Relaxed structures from a DFT study of the aqueous cleavage of the Si-O bond of Si(OH)3-OSi(OH)3 (a cluster model of SiO2) by F⁻ with NH4⁺; 3 further explicit waters, its parts already together

They can include metastable forms and fragments. Learned potentials proposed many of the starting structures.

The reactants' complex (1 F, 16 H, 1 N, 10 O and 2 Si atoms, singlet), relaxed in B3LYP-D4 in a continuum of water:
30
pbc="F F F"
O 3.508 0.607 0.637
Si 1.88 0.531 0.479
O 1.373 1.303 -0.87
O 1.202 1.244 1.78
O 1.51 -1.044 0.381
Si 0.737 -2.393 0.884
O 1.799 -3.542 1.371
O -0.12 -2.073 2.234
O -0.136 -2.986 -0.349
F -1.366 -1.339 -1.822
N -1.034 2.739 -0.659
O -1.337 0.355 2.113
O 0.571 -0.067 -2.946
O -2.498 0.382 -0.317
H 3.951 1.461 0.528
H 1.141 0.761 -1.688
H 0.248 1.043 1.952
H 2.279 -4.039 0.693
H -0.626 -1.224 2.267
H -0.636 -2.34 -0.944
H -1.089 3.334 0.174
H -1.702 1.936 -0.568
H -1.264 3.297 -1.488
H -0.072 2.341 -0.749
H -1.936 0.666 2.809
H -1.854 0.369 1.264
H 1.206 -0.72 -3.276
H -0.182 -0.598 -2.553
H -2.094 -0.316 -0.921
H -3.459 0.311 -0.416

The products' complex (1 F, 16 H, 1 N, 10 O and 2 Si atoms, singlet), relaxed in B3LYP-D4 in a continuum of water:
30
pbc="F F F"
O 0.258 -2.347 1.122
Si -1.092 -1.38 0.899
O -1.287 -0.414 2.207
O -2.456 -2.308 0.951
O -0.863 -0.623 -0.486
Si 2.66 -0.058 -0.481
O 1.477 -0.428 -1.514
O 2.418 -0.729 0.989
O 2.994 1.521 -0.319
F 4.016 -0.661 -1.111
N -2.401 -0.994 -2.603
O 0.946 2.907 0.732
O -1.181 2.022 -0.637
O 0.958 1.018 2.759
H 0.266 -2.92 1.904
H -0.505 0.147 2.452
H -2.604 -2.931 0.225
H 0.534 -0.524 -1.131
H 1.73 -1.439 1.06
H 2.28 2.106 0.054
H -2.357 -1.967 -2.923
H -2.082 -0.381 -3.362
H -3.374 -0.763 -2.378
H -1.776 -0.859 -1.731
H 0.135 2.661 0.204
H 0.955 3.874 0.794
H -1.098 2.221 -1.582
H -1.082 1.029 -0.572
H 1.605 0.427 2.324
H 0.925 1.795 2.155

An intermediate (1 F, 16 H, 1 N, 10 O and 2 Si atoms, singlet), relaxed in B3LYP-D4 in a continuum of water:
30
pbc="F F F"
O -1.421 -2.438 1.625
Si -1.434 -0.896 1.024
O -1.262 0.209 2.226
O -2.887 -0.641 0.326
O -0.221 -0.831 -0.016
Si 1.298 -1.502 -0.504
O 0.863 -1.233 -2.12
O 1.064 -2.985 0.237
O 2.102 -0.257 0.346
F 2.846 -2.077 -1.047
N 0.624 2.114 -0.079
O 1.361 0.25 2.953
O -2.934 1.352 -1.48
O -0.411 1.12 -2.52
H -1.914 -2.652 2.43
H -0.342 0.289 2.587
H -2.95 0.117 -0.314
H 1.564 -1.456 -2.749
H 0.236 -3.049 0.745
H 3.065 -0.273 0.239
H 0.201 1.908 -1.011
H 1.254 1.318 0.163
H 1.153 2.991 -0.116
H -0.114 2.192 0.628
H 1.713 0.077 2.047
H 1.699 1.126 3.192
H -2.957 2.227 -1.064
H -2.042 1.292 -1.901
H -0.188 1.477 -3.392
H 0.034 0.233 -2.456
